Relaxed point defects in Zr2N4ZnLi2 (Pm)

Each is one defect in a periodic cell, named by the atoms that it adds and removes. Nearby atoms may have rearranged, and its site needn't be the most stable one. Unless it was free, the lattice is the bulk crystal's, which may come from another functional.

One N vacancy (Li16N31Zn8Zr16, charge +3), loosely relaxed in r2SCAN:
71
Lattice="-5.7214 -6.4858 5.3117 5.7214 -6.4858 -5.3117 5.8383 -6.4858 5.3489" pbc="T T T"
Li 3.697 -6.486 -3.396
Zn 7.235 -9.714 -2.496
Li 4.971 -8.085 -2.299
N 3.91 -9.727 -1.375
N 3.929 -6.487 -1.361
N 6.76 -8.092 -1.348
Zr 2.87 -11.359 -0.283
Zr 8.71 -11.383 -0.287
Zr 2.958 -8.123 -0.285
Zr 2.959 -4.851 -0.285
Zr 5.707 -9.768 -0.013
Zr -0.005 -9.724 0.023
Zr 5.777 -6.486 0.023
Zr -0.007 -3.25 0.023
Zr 0.185 -6.487 0.103
N 7.741 -12.973 0.94
N 1.938 -9.716 0.93
N 1.939 -3.257 0.929
N 1.953 -12.971 0.952
N -1.036 -11.356 0.985
N 4.725 -11.359 1.024
N 7.739 -9.747 1
N 4.734 -8.118 0.995
N 1.99 -6.487 0.988
N -1.035 -1.615 0.983
Li 3.752 -12.972 1.804
Li -1.979 -9.807 1.945
Li 3.712 -9.707 1.907
Li -1.971 -6.486 1.861
Li 3.783 -6.486 1.929
Li -1.978 -3.165 1.944
Zn 1.376 -12.972 2.771
Zn 7.23 -12.972 2.792
Zn 1.512 -9.743 2.816
Zn 7.322 -16.222 2.879
Li 5.117 -14.852 2.929
Li 5.118 -11.091 2.93
Zn 7.323 -9.721 2.881
Zn 1.519 -6.486 2.853
Li -0.752 -11.373 3.014
Li -0.799 -8.087 2.998
Li 5.014 -8.124 3.008
Li -0.798 -4.886 2.998
N 3.899 -16.164 3.946
N 3.898 -9.779 3.946
N -1.813 -9.73 3.938
N -1.868 -6.486 3.922
N 3.944 -6.486 3.936
N 6.754 -14.556 3.978
N 1.038 -11.366 3.963
N 6.754 -11.389 3.979
N 0.98 -8.109 3.958
N 6.777 -8.111 3.96
N 0.982 -4.863 3.957
Zr -2.852 -8.098 5.03
Zr 2.989 -8.074 5.024
Zr 2.855 -14.75 5.257
Zr 2.856 -11.195 5.256
Zr -0.014 -9.692 5.299
Zr 0.072 -6.485 5.314
Zr 5.821 -6.484 5.328
N 2.055 -12.972 6.247
N 4.785 -14.556 6.296
N 4.786 -11.39 6.296
N -0.987 -11.34 6.307
N 2.019 -9.71 6.311
N -0.997 -8.1 6.335
Li -2.009 -9.752 7.219
Zn 1.631 -12.972 8.15
Li -0.707 -11.334 8.32
N 1.057 -11.347 9.269

One N vacancy (Li16N31Zn8Zr16, charge -3), loosely relaxed in r2SCAN:
71
Lattice="-5.7214 -6.4858 5.3117 5.7214 -6.4858 -5.3117 5.8383 -6.4858 5.3489" pbc="T T T"
Li 3.657 -6.486 -3.394
Zn 7.173 -9.74 -2.522
Li 4.919 -8.102 -2.315
N 3.881 -9.736 -1.396
N 6.636 -8.165 -1.373
N 3.893 -6.486 -1.4
Zr 2.919 -11.353 -0.28
Zr 2.934 -8.106 -0.279
Zr 2.935 -4.866 -0.279
Zr 8.7 -11.318 -0.245
Zr 5.818 -9.688 0.033
Zr 0.026 -12.973 0.052
Zr 0.052 -6.487 0.108
N 1.947 -12.972 0.936
N 1.957 -9.728 0.936
N 1.957 -3.244 0.935
N 7.73 -12.972 0.974
N 4.72 -11.369 1.013
N -1.072 -11.344 1.004
N 7.743 -9.721 0.999
N -1.022 -8.11 1.007
N 4.729 -8.128 1.026
N 2.022 -6.486 0.97
N -1.023 -4.863 1.006
N -1.072 -1.629 1.005
Li 3.799 -12.972 1.866
Li -2.028 -9.703 1.899
Li 3.767 -9.747 1.913
Li 3.849 -6.486 1.884
Li -2.028 -3.269 1.899
Zn 7.247 -16.235 2.847
Zn 7.138 -12.972 2.821
Zn 1.452 -9.716 2.79
Zn 7.247 -9.708 2.846
Zn 1.771 -12.973 2.939
Zn 1.632 -6.487 2.865
Li 5.069 -14.667 2.995
Li -0.802 -11.356 2.995
Li 5.07 -11.277 2.995
Li -0.782 -8.091 3.027
Li 4.974 -8.114 3.046
Li -0.782 -4.881 3.027
N 4.003 -16.19 3.927
N 0.915 -11.292 3.935
N 4.003 -9.754 3.926
N -1.841 -9.722 3.915
N 1.013 -8.099 3.949
N -1.811 -6.487 3.92
N 3.925 -6.486 3.912
N 1.013 -4.874 3.946
N 6.799 -14.602 3.983
N 6.799 -11.342 3.983
N 6.762 -8.091 3.993
Zr 2.931 -14.562 5.01
Zr 2.93 -11.382 5.01
Zr -2.803 -8.106 5.032
Zr 2.981 -8.14 5.068
Zr 5.818 -16.192 5.34
Zr 0.092 -12.97 5.252
Zr 0.097 -9.775 5.345
Zr 5.818 -9.751 5.34
Zr 0.056 -6.484 5.319
N 1.977 -12.971 6.299
N -0.993 -11.33 6.339
N 2.022 -9.737 6.311
N -1.001 -8.09 6.325
Li 3.785 -12.973 7.209
Li -1.955 -9.712 7.225
Zn 1.449 -12.972 8.125
Li -0.747 -11.344 8.359
N 1.04 -11.366 9.305

One N vacancy (Li16N31Zn8Zr16, charge -1), loosely relaxed in r2SCAN:
71
Lattice="-5.7214 -6.4858 5.3117 5.7214 -6.4858 -5.3117 5.8383 -6.4858 5.3489" pbc="T T T"
Li 3.706 -6.486 -3.383
Zn 7.215 -9.733 -2.497
Li 4.975 -8.087 -2.328
N 3.887 -9.748 -1.384
N 3.87 -6.487 -1.368
N 6.726 -8.14 -1.319
Zr 2.952 -11.279 -0.357
Zr 2.919 -8.074 -0.252
Zr 8.697 -11.35 -0.233
Zr 2.92 -4.902 -0.25
Zr 5.761 -12.969 0.046
Zr -0.013 -9.726 0.02
Zr 5.822 -9.717 0.039
Zr -0.012 -3.243 0.018
Zr 11.473 -12.972 0.067
N 7.726 -12.973 0.988
N 4.717 -11.362 1.022
N 1.974 -9.75 0.95
N 7.741 -9.72 0.999
N -1.041 -8.11 1.009
N 4.765 -8.114 1.008
N 1.995 -6.489 0.967
N -1.041 -4.862 1.008
N 1.975 -3.224 0.95
Li -2.022 -9.698 1.903
Li 3.773 -9.747 1.923
Li -2.029 -6.486 1.893
Li 3.817 -6.487 1.915
Li -2.022 -3.275 1.903
Li 3.769 -12.972 2.009
Zn 1.263 -12.973 2.458
Zn 1.494 -9.723 2.815
Zn 1.515 -6.488 2.833
Zn 7.276 -16.208 2.862
Zn 7.26 -12.972 2.851
Zn 7.275 -9.736 2.862
Li 5.023 -14.597 3.047
Li -0.746 -11.371 2.983
Li 5.024 -11.348 3.048
Li -0.765 -8.095 3.005
Li 4.997 -8.111 3.05
Li -0.764 -4.878 3.005
N 3.951 -16.207 3.938
N -1.838 -9.711 3.927
N 3.952 -9.738 3.938
N -1.832 -6.487 3.916
N 3.941 -6.486 3.944
N 6.791 -14.593 3.987
N 4.062 -12.973 3.992
N 6.793 -11.351 3.988
N 1.008 -11.318 3.988
N 0.989 -8.109 3.96
N 6.789 -8.087 4.024
N 0.993 -4.864 3.956
Zr 2.964 -14.588 5.015
Zr 2.964 -11.356 5.013
Zr -2.77 -8.181 4.955
Zr 2.976 -8.11 5.077
Zr 0.098 -12.966 5.264
Zr 5.803 -12.973 5.372
Zr 0.099 -9.749 5.351
N 4.761 -17.774 6.339
N 2.013 -12.971 6.272
N -0.959 -11.344 6.323
N 2.021 -9.739 6.31
N 4.76 -8.169 6.339
N -1.004 -8.095 6.331
Li -1.947 -9.71 7.234
Zn 1.55 -12.971 8.158
Li -0.724 -11.348 8.362
N 1.066 -11.369 9.338

One N vacancy (Li16N31Zn8Zr16, charge -2, atomic moments summing to 0.6 μB), loosely relaxed in r2SCAN:
71
Lattice="-5.7214 -6.4858 5.3117 5.7214 -6.4858 -5.3117 5.8383 -6.4858 5.3489" pbc="T T T"
Li 3.651 -6.486 -3.384
Zn 7.178 -9.732 -2.511
Li 4.928 -8.098 -2.317
N 3.89 -9.737 -1.392
N 6.635 -8.153 -1.36
N 3.901 -6.486 -1.395
Zr 2.916 -11.347 -0.283
Zr 2.925 -8.108 -0.292
Zr 2.925 -4.864 -0.292
Zr 8.7 -11.332 -0.249
Zr 5.798 -9.692 0.031
Zr 0.03 -12.972 0.062
Zr 0.068 -6.486 0.114
N 1.95 -12.972 0.937
N 1.951 -9.725 0.942
N 1.951 -3.247 0.942
N 7.732 -12.972 0.979
N 4.727 -11.36 1.005
N -1.061 -11.345 0.996
N 7.754 -9.715 0.978
N -1.019 -8.1 0.994
N 4.742 -8.118 1.019
N 2.026 -6.486 0.968
N -1.019 -4.872 0.994
N -1.061 -1.628 0.996
Li 3.8 -12.972 1.865
Li -2.021 -9.709 1.902
Li 3.756 -9.742 1.916
Li 3.835 -6.486 1.886
Li -2.021 -3.264 1.902
Zn 7.25 -16.24 2.828
Zn 7.115 -12.972 2.818
Zn 1.457 -9.727 2.8
Zn 7.25 -9.704 2.828
Zn 1.776 -12.972 2.937
Zn 1.628 -6.486 2.866
Li 5.062 -14.664 2.999
Li -0.793 -11.36 2.995
Li 5.063 -11.28 2.999
Li -0.777 -8.089 3.025
Li 4.975 -8.114 3.046
Li -0.777 -4.884 3.025
N 3.974 -16.193 3.935
N 3.974 -9.751 3.935
N -1.831 -9.721 3.919
N -1.814 -6.486 3.925
N 3.907 -6.486 3.914
N 6.799 -14.618 3.977
N 0.914 -11.305 3.952
N 6.799 -11.326 3.977
N 1.008 -8.102 3.954
N 6.763 -8.095 3.985
N 1.007 -4.871 3.955
Zr 2.926 -14.566 5.029
Zr 2.927 -11.378 5.029
Zr -2.805 -8.112 5.029
Zr 2.978 -8.127 5.062
Zr 5.829 -16.2 5.343
Zr 0.071 -12.973 5.261
Zr 0.076 -9.765 5.342
Zr 5.829 -9.744 5.343
Zr 0.06 -6.487 5.326
N 1.989 -12.972 6.297
N -0.979 -11.34 6.331
N 2.033 -9.743 6.289
N -0.995 -8.098 6.317
Li 3.795 -12.972 7.221
Li -1.965 -9.716 7.228
Zn 1.471 -12.972 8.129
Li -0.746 -11.344 8.357
N 1.042 -11.364 9.297

One Zn vacancy (Li16N32Zn7Zr16, charge -2), loosely relaxed in r2SCAN:
71
Lattice="-5.7214 -6.4858 5.3117 5.7214 -6.4858 -5.3117 5.8383 -6.4858 5.3489" pbc="T T T"
Li 3.722 -6.486 -3.427
Zn 7.215 -9.691 -2.497
Li 5.015 -8.081 -2.328
N 3.882 -9.727 -1.398
N 3.91 -6.486 -1.406
N 6.703 -8.185 -1.264
Zr 2.904 -11.392 -0.263
Zr 8.68 -11.355 -0.265
Zr 2.943 -8.114 -0.285
Zr 2.945 -4.857 -0.284
Zr 0.06 -12.971 0.032
Zr 5.797 -9.711 0.039
Zr 0.001 -6.486 0.035
Zr 5.725 -12.971 0.074
N 1.936 -12.974 0.798
N 1.958 -9.726 0.937
N 1.988 -6.486 0.944
N 1.956 -3.246 0.939
N 7.744 -12.973 0.973
N 4.706 -11.358 1.03
N -1.033 -11.344 0.976
N 7.753 -9.741 0.977
N -1.023 -8.117 1.008
N 4.749 -8.109 0.999
N -1.024 -4.855 1.008
N -1.031 -1.629 0.976
Li -2.001 -9.731 1.901
Li 3.766 -9.739 1.912
Li -2.028 -6.486 1.917
Li 3.817 -6.486 1.866
Li -2.001 -3.24 1.901
Li 3.359 -12.974 2.128
Zn 7.297 -16.209 2.842
Zn 7.3 -12.972 2.846
Zn 1.496 -9.764 2.812
Zn 7.297 -9.734 2.841
Zn 1.575 -6.486 2.843
Li 5.001 -14.541 3.03
Li -0.707 -11.376 2.982
Li 5.001 -11.403 3.03
Li -0.762 -8.103 3.033
Li 4.969 -8.118 3.029
Li -0.763 -4.869 3.033
N 3.947 -16.209 3.942
N -1.839 -9.731 3.913
N 3.948 -9.733 3.939
N 6.759 -8.112 3.937
N -1.761 -6.487 3.936
N 3.892 -6.487 3.907
N 6.786 -14.592 3.972
N 4.024 -12.971 4.024
N 6.787 -11.352 3.972
N 0.985 -11.272 4.04
N 1.008 -8.112 3.961
N 1.008 -4.862 3.96
Zr 2.948 -14.582 5.01
Zr 2.946 -11.357 5.009
Zr -2.815 -8.068 5.048
Zr 2.96 -8.104 5.047
Zr 0.125 -12.964 5.17
Zr 0.077 -9.755 5.349
Zr 5.834 -9.734 5.349
Zr 5.835 -16.212 5.35
N 2.021 -12.971 6.258
N -0.974 -11.347 6.314
N 2.031 -9.714 6.29
N -1.015 -8.103 6.341
Li -1.958 -9.719 7.226
Zn 1.469 -12.971 8.093
Li -0.754 -11.339 8.343
N 1.038 -11.345 9.248

One Zr vacancy (Li16N32Zn8Zr15, charge -4), relaxed in r2SCAN:
71
Lattice="-5.7214 -6.4858 5.3117 5.7214 -6.4858 -5.3117 5.8383 -6.4858 5.3489" pbc="T T T"
Li 3.98 -6.486 -3.577
Zn 7.2 -9.742 -2.495
Li 4.902 -8.153 -2.3
N 6.726 -8.08 -1.4
N 3.866 -6.486 -1.431
N 3.928 -9.718 -1.347
Zr 2.822 -11.405 -0.253
Zr 2.901 -8.128 -0.298
Zr 2.902 -4.843 -0.298
Zr 8.734 -11.362 -0.206
Zr 5.75 -9.76 -0.002
Zr 0.007 -6.486 0.032
N 7.716 -9.684 0.929
N 1.965 -6.486 0.933
N 2.211 -12.972 0.984
N 7.766 -12.972 0.953
N 1.962 -9.742 0.96
N -1.059 -8.083 0.997
N 4.746 -8.087 1.007
N -1.059 -4.889 0.997
N 1.962 -3.23 0.96
N 4.816 -11.341 1.053
Li 3.77 -6.486 1.825
Li 3.791 -9.717 1.934
Li -2.054 -9.637 1.928
Li -2.054 -3.335 1.927
Li 3.858 -12.972 1.962
Zn 1.432 -12.972 2.693
Zn 7.22 -16.16 2.783
Zn 7.22 -9.783 2.783
Zn 1.479 -9.715 2.817
Zn 7.459 -12.972 2.854
Zn 1.69 -6.486 2.89
Li -0.82 -11.305 3.011
Li -0.794 -8.075 3.031
Li -0.794 -4.897 3.031
Li 5.033 -14.589 3.074
Li 5.033 -11.354 3.075
Li 4.982 -8.005 3.106
N 3.623 -6.486 3.78
N 3.971 -16.216 3.942
N 1.005 -11.378 3.912
N 3.971 -9.727 3.942
N 6.834 -8.213 3.908
N -1.819 -6.486 3.933
N 6.814 -14.563 3.955
N 3.993 -12.971 3.974
N 6.814 -11.38 3.956
N -1.793 -9.739 3.965
N 0.946 -8.128 3.961
N 0.946 -4.843 3.961
Zr 2.984 -14.596 5.051
Zr 2.984 -11.347 5.051
Zr -2.899 -8.053 5.059
Zr 3.013 -8.095 5.106
Zr 0.08 -12.971 5.322
Zr 0.029 -9.697 5.31
Zr 0.065 -6.485 5.326
Zr 5.801 -16.353 5.371
Zr 5.802 -9.59 5.37
N 1.995 -9.773 6.241
N 1.985 -12.972 6.302
N -0.976 -11.371 6.318
N 4.665 -17.659 6.406
N 4.666 -8.284 6.406
N -0.905 -8.116 6.364
Li -1.93 -9.74 7.245
Li 3.772 -12.972 7.264
Zn 1.451 -12.972 8.257
Li -0.74 -11.453 8.418
N 1.112 -11.244 9.22

One interstitial N atom (Li16N33Zn8Zr16, charge +1), loosely relaxed in r2SCAN:
73
Lattice="-5.7214 -6.4858 5.3117 5.7214 -6.4858 -5.3117 5.8383 -6.4858 5.3489" pbc="T T T"
Li 3.701 -6.486 -3.418
Zn 7.3 -9.703 -2.48
Li 5.053 -8.028 -2.34
N 3.904 -9.716 -1.418
N 3.922 -6.485 -1.371
N 6.721 -8.155 -1.239
Zr 2.985 -11.279 -0.43
Zr 8.691 -11.347 -0.28
Zr 2.931 -8.089 -0.281
Zr 2.932 -4.882 -0.28
Zr 0.019 -9.75 -0.004
Zr 5.822 -9.723 0.026
Zr 0.028 -6.486 -0.015
Zr 0.017 -3.219 -0.004
Zr 5.77 -6.486 0.099
N 2.013 -12.97 0.77
N 7.731 -12.971 0.941
N 1.975 -9.798 0.923
N 1.954 -6.485 0.934
N 1.975 -3.174 0.924
N 4.734 -11.36 0.966
N 7.743 -9.767 0.991
N -1.013 -8.11 0.987
N 4.715 -8.118 1.015
N -1.013 -4.861 0.987
N 1.121 -12.974 1.64
Li 3.805 -12.97 1.825
Li -2.003 -9.797 1.917
Li 3.773 -9.772 1.877
Li -1.981 -6.485 1.905
Li 3.753 -6.485 1.936
Li -2.004 -3.174 1.917
Zn 7.222 -16.161 2.823
Zn 7.235 -12.971 2.79
Zn 1.577 -9.754 2.83
Zn 7.224 -9.782 2.825
Zn 1.487 -6.485 2.806
Li 4.931 -14.581 3.039
Li -0.668 -11.43 2.972
Li 4.932 -11.361 3.039
Li 4.97 -8.157 3.005
Li -0.717 -8.13 2.956
Li -0.716 -4.84 2.956
Zn 1.872 -12.971 3.355
N 3.91 -16.197 3.928
N 3.845 -12.972 3.892
N -1.818 -9.741 3.893
N 3.911 -9.745 3.928
N 1.003 -8.118 3.928
N 6.765 -8.137 3.925
N -1.811 -6.485 3.88
N 3.944 -6.484 3.927
N 1.002 -4.853 3.93
N 6.759 -14.564 3.966
N 6.759 -11.378 3.968
N 0.999 -11.301 4.072
Zr -2.737 -8.177 4.883
Zr 2.97 -8.109 5.03
Zr 2.996 -14.646 5.173
Zr 2.997 -11.297 5.171
Zr 5.751 -6.486 5.23
Zr 0.1 -9.73 5.336
Zr 0.066 -6.487 5.309
N 4.776 -17.806 6.291
N 2.03 -12.971 6.304
N -1.004 -11.338 6.326
N 2.022 -9.691 6.302
N -0.988 -8.097 6.278
N 4.774 -8.137 6.292
Li -1.948 -9.685 7.188
Zn 1.562 -12.971 8.149
Li -0.751 -11.3 8.316
N 1.044 -11.319 9.236

One interstitial N atom (Li16N33Zn8Zr16, charge +3), loosely relaxed in r2SCAN:
73
Lattice="-5.7214 -6.4858 5.3117 5.7214 -6.4858 -5.3117 5.8383 -6.4858 5.3489" pbc="T T T"
Li 3.707 -6.459 -3.382
Zn 7.249 -9.731 -2.497
Li 5.013 -8.077 -2.338
N 3.913 -9.707 -1.448
N 3.879 -6.5 -1.371
N 6.725 -8.146 -1.33
Zr 3.035 -11.354 -0.625
Zr 2.986 -8.013 -0.358
Zr 8.659 -11.355 -0.237
Zr 2.895 -4.875 -0.213
Zr 5.809 -9.728 0.02
Zr 0.017 -6.507 0.007
Zr 0.018 -3.23 0.007
N 4.754 -11.354 0.906
N 1.966 -6.539 0.941
N 1.971 -3.199 0.936
N 7.729 -12.962 0.984
N -1.048 -11.352 0.983
N 7.73 -9.745 0.983
N -1.03 -8.13 0.983
N 4.692 -8.138 0.998
N -1.029 -4.867 0.976
N -1.028 -1.606 0.982
N 1.849 -12.533 1.126
N 1.85 -10.173 1.126
N 2.248 -11.353 1.645
Li 3.807 -12.892 1.88
Li -2.015 -9.761 1.932
Li 3.808 -9.815 1.879
Li -2.003 -6.508 1.901
Li 3.767 -6.524 1.945
Li -2.001 -3.228 1.901
Zn 7.24 -16.174 2.826
Zn 7.246 -12.953 2.837
Zn 7.245 -9.755 2.836
Zn 1.526 -6.491 2.819
Li -0.638 -4.867 2.903
Li 4.952 -14.554 3.032
Li -0.723 -11.352 3.019
Li 4.949 -11.354 3.049
Li 4.95 -8.154 3.034
Li -0.709 -8.146 2.975
Zn 1.724 -13.049 3.08
Zn 1.725 -9.659 3.082
N 3.849 -12.983 3.921
N -1.846 -9.722 3.945
N 3.847 -9.726 3.92
N -1.807 -6.512 3.863
N 1.035 -4.867 3.93
N 3.981 -16.224 3.981
N 6.779 -14.605 4.011
N 6.755 -11.354 3.992
N 1.002 -8.077 3.985
N 6.778 -8.104 4.011
N 3.981 -6.483 3.98
N 0.959 -11.356 4.087
Zr -2.735 -8.2 4.952
Zr 2.964 -14.601 5.132
Zr 2.977 -11.354 5.129
Zr 2.967 -8.103 5.133
Zr 5.718 -16.231 5.256
Zr 0.085 -6.494 5.332
Zr 5.714 -6.475 5.255
Zr 0.078 -12.95 5.385
Zr 0.08 -9.76 5.385
N 2.019 -13.001 6.301
N -1.011 -11.355 6.348
N 2.021 -9.705 6.301
N -1.03 -8.085 6.309
Li -1.952 -9.699 7.257
Zn 1.518 -13.021 8.138
Li -0.734 -11.354 8.32
N 1.076 -11.354 9.225

One interstitial N atom (Li16N33Zn8Zr16, charge -1), loosely relaxed in r2SCAN:
73
Lattice="-5.7214 -6.4858 5.3117 5.7214 -6.4858 -5.3117 5.8383 -6.4858 5.3489" pbc="T T T"
Li 3.727 -6.486 -3.429
Zn 7.146 -9.707 -2.488
Li 4.828 -8.137 -2.267
N 3.824 -9.74 -1.384
N 3.832 -6.484 -1.378
N 6.559 -8.147 -1.34
Zr 2.885 -11.356 -0.296
Zr 8.671 -11.332 -0.247
Zr 2.892 -8.112 -0.229
Zr 2.885 -4.858 -0.23
Zr -0.008 -9.723 0.02
Zr 5.789 -9.708 0.049
Zr -0.008 -3.249 0.019
Zr 5.767 -12.975 0.068
Zr 0.016 -6.482 0.079
N 1.875 -12.972 0.854
N 7.739 -12.972 0.985
N -1.057 -11.351 0.991
N 4.705 -11.366 1.02
N 1.943 -9.749 0.97
N 7.731 -9.714 0.963
N 4.735 -8.114 1.032
N 2.003 -6.487 0.994
N 1.941 -3.22 0.97
N -1.053 -1.621 0.993
N -1 -8.135 1.064
N -1.004 -4.835 1.064
Li 3.641 -12.97 1.833
Li 3.736 -9.782 1.947
Li -2.011 -9.699 1.893
Li -2.011 -6.486 1.94
Li 3.793 -6.487 1.931
Li -2.011 -3.271 1.895
Zn 1.255 -12.973 2.698
Zn 1.427 -9.752 2.823
Zn 7.328 -16.219 2.856
Zn 7.369 -12.971 2.894
Zn 7.33 -9.723 2.855
Zn 1.544 -6.486 2.864
Li 5.098 -14.586 3.022
Li 5.097 -11.356 3.02
Li -0.894 -11.319 3.042
Li 4.972 -8.143 3.035
Li -0.786 -8.106 3.055
Li -0.787 -4.865 3.055
N 3.011 -12.97 3.604
N -1.899 -9.717 3.926
N 6.75 -8.109 3.949
N 3.9 -6.485 3.938
N 3.949 -16.186 3.962
N 6.818 -14.613 4.006
N 0.835 -11.311 3.972
N 6.816 -11.329 4.002
N 3.952 -9.755 3.961
N 0.993 -8.111 3.974
N -1.818 -6.485 3.95
N 0.989 -4.863 3.976
N 4.332 -12.972 4.065
Zr 2.987 -14.555 5.039
Zr 2.988 -11.383 5.033
Zr -2.831 -8.101 5.019
Zr 2.955 -8.125 5.065
Zr 0.063 -12.972 5.311
Zr 5.813 -6.486 5.305
Zr 0.065 -9.747 5.36
N 2.024 -12.966 6.289
N -0.99 -11.344 6.342
N 2.01 -9.744 6.276
N -1.015 -8.092 6.335
Li -1.987 -9.675 7.259
Zn 1.522 -12.971 8.13
Li -0.752 -11.314 8.346
N 1.026 -11.347 9.259

One interstitial N atom (Li16N33Zn8Zr16, charge -3), loosely relaxed in r2SCAN:
73
Lattice="-5.7214 -6.4858 5.3117 5.7214 -6.4858 -5.3117 5.8383 -6.4858 5.3489" pbc="T T T"
Li 3.714 -6.5 -3.444
Zn 7.208 -9.709 -2.522
Li 4.926 -8.096 -2.295
N 6.741 -8.065 -1.403
N 3.822 -6.488 -1.422
N 3.903 -9.741 -1.35
Zr 8.658 -11.354 -0.271
Zr 2.905 -8.113 -0.319
Zr 2.878 -4.869 -0.263
Zr 5.751 -9.712 -0.005
Zr 2.878 -11.357 0.135
N 1.854 -13.114 0.849
N 1.857 -9.593 0.846
N 7.749 -12.972 0.939
N 7.749 -9.733 0.936
N 1.99 -6.491 0.938
N 1.99 -3.245 0.936
N -1.049 -11.354 0.977
N 4.898 -11.352 0.956
N -1.034 -8.128 1.023
N 4.733 -8.122 1.019
N -0.998 -4.869 0.982
N -1.034 -1.608 1.022
Li -2.008 -9.72 1.869
Li 3.765 -6.497 1.911
Li 3.718 -13.036 2.109
Li 3.727 -9.681 2.109
N 2.801 -11.355 2.617
Zn 1.395 -12.84 2.747
Zn 1.401 -9.864 2.745
Zn 7.36 -16.278 2.826
Zn 7.307 -12.978 2.824
Zn 7.304 -9.73 2.821
Zn 1.489 -6.512 2.791
Li 5.055 -14.638 3.024
Li -0.946 -11.352 3.036
Li 5.013 -11.36 2.957
Li -0.794 -8.125 3.016
Li 5.052 -8.069 3.025
Li -0.857 -4.868 3.099
N 3.95 -16.224 3.928
N 6.81 -14.617 3.902
N -1.899 -9.733 3.892
N 1.02 -8.157 3.909
N 6.808 -8.093 3.901
N 3.951 -6.483 3.928
N 1.014 -4.867 3.897
N 4.171 -13.129 4.044
N 6.792 -11.353 3.959
N 4.169 -9.578 4.045
N -1.816 -6.482 3.962
N 0.658 -11.352 4.07
Zr 2.97 -11.356 4.682
Zr 2.987 -14.577 5.044
Zr -2.819 -8.104 4.993
Zr 2.984 -8.127 5.046
Zr 5.822 -16.215 5.29
Zr 0.03 -6.508 5.309
Zr 5.823 -6.492 5.29
Zr 5.814 -12.976 5.361
Zr 0.075 -12.942 5.359
Zr 0.077 -9.764 5.36
Zr 5.813 -9.734 5.362
N 2.034 -12.962 6.224
N 2.035 -9.747 6.222
N -0.99 -8.099 6.331
N -1.001 -11.353 6.382
Li 3.833 -12.92 7.207
Li 3.835 -9.788 7.207
Li -1.958 -9.723 7.223
Zn 1.634 -12.917 8.138
Li -0.735 -11.353 8.357
N 1.071 -11.354 9.3

One interstitial N atom (Li16N33Zn8Zr16, charge +2, atomic moments summing to 0.7 μB), loosely relaxed in r2SCAN:
73
Lattice="-5.7214 -6.4858 5.3117 5.7214 -6.4858 -5.3117 5.8383 -6.4858 5.3489" pbc="T T T"
Li 3.683 -6.486 -3.416
Zn 7.306 -9.704 -2.487
Li 5.048 -8.019 -2.337
N 3.918 -9.705 -1.419
N 3.92 -6.485 -1.368
N 6.729 -8.148 -1.259
Zr 3.006 -11.251 -0.447
Zr 8.651 -11.336 -0.268
Zr 2.924 -8.074 -0.284
Zr 2.924 -4.897 -0.283
Zr 0.027 -9.759 0.01
Zr 5.818 -9.71 0.018
Zr 0.033 -6.485 -0.019
Zr 0.026 -3.212 0.01
Zr 5.778 -6.485 0.102
N 2.052 -12.97 0.874
N 7.709 -12.972 0.937
N 1.982 -9.801 0.916
N 1.956 -6.486 0.929
N 1.982 -3.17 0.916
N 4.716 -11.355 0.96
N 7.748 -9.766 0.988
N -1.011 -8.114 0.986
N 4.72 -8.117 1.014
N -1.011 -4.857 0.987
N 1.109 -12.972 1.625
Li 3.883 -12.971 1.873
Li -1.999 -9.813 1.923
Li 3.767 -9.768 1.875
Li -1.967 -6.485 1.909
Li 3.75 -6.486 1.934
Li -2 -3.158 1.923
Zn 7.23 -16.169 2.825
Zn 7.216 -12.971 2.787
Zn 1.584 -9.753 2.825
Zn 7.23 -9.773 2.825
Zn 1.478 -6.486 2.795
Li -0.712 -8.139 2.947
Li -0.712 -4.832 2.947
Li 4.933 -14.608 3.049
Li -0.673 -11.439 2.975
Li 4.933 -11.334 3.049
Li 4.969 -8.177 2.993
Zn 1.886 -12.971 3.374
N 3.9 -16.205 3.935
N 3.851 -12.971 3.897
N -1.804 -9.752 3.893
N 3.901 -9.738 3.935
N 1.002 -8.117 3.925
N 6.771 -8.113 3.948
N -1.83 -6.485 3.884
N 3.935 -6.485 3.922
N 1.002 -4.854 3.925
N 6.757 -14.576 3.968
N 6.757 -11.366 3.968
N 1.008 -11.309 4.052
Zr -2.716 -8.205 4.865
Zr 2.93 -8.121 5.043
Zr 5.637 -6.486 5.129
Zr 3.006 -14.642 5.181
Zr 3.007 -11.299 5.18
Zr 0.097 -9.747 5.33
Zr 0.058 -6.485 5.288
N 4.773 -17.835 6.286
N 2.038 -12.971 6.302
N -1.002 -11.34 6.326
N 2.026 -9.691 6.3
N -1.005 -8.101 6.272
N 4.773 -8.108 6.286
Li -1.954 -9.688 7.187
Zn 1.6 -12.971 8.154
Li -0.753 -11.279 8.304
N 1.05 -11.344 9.26
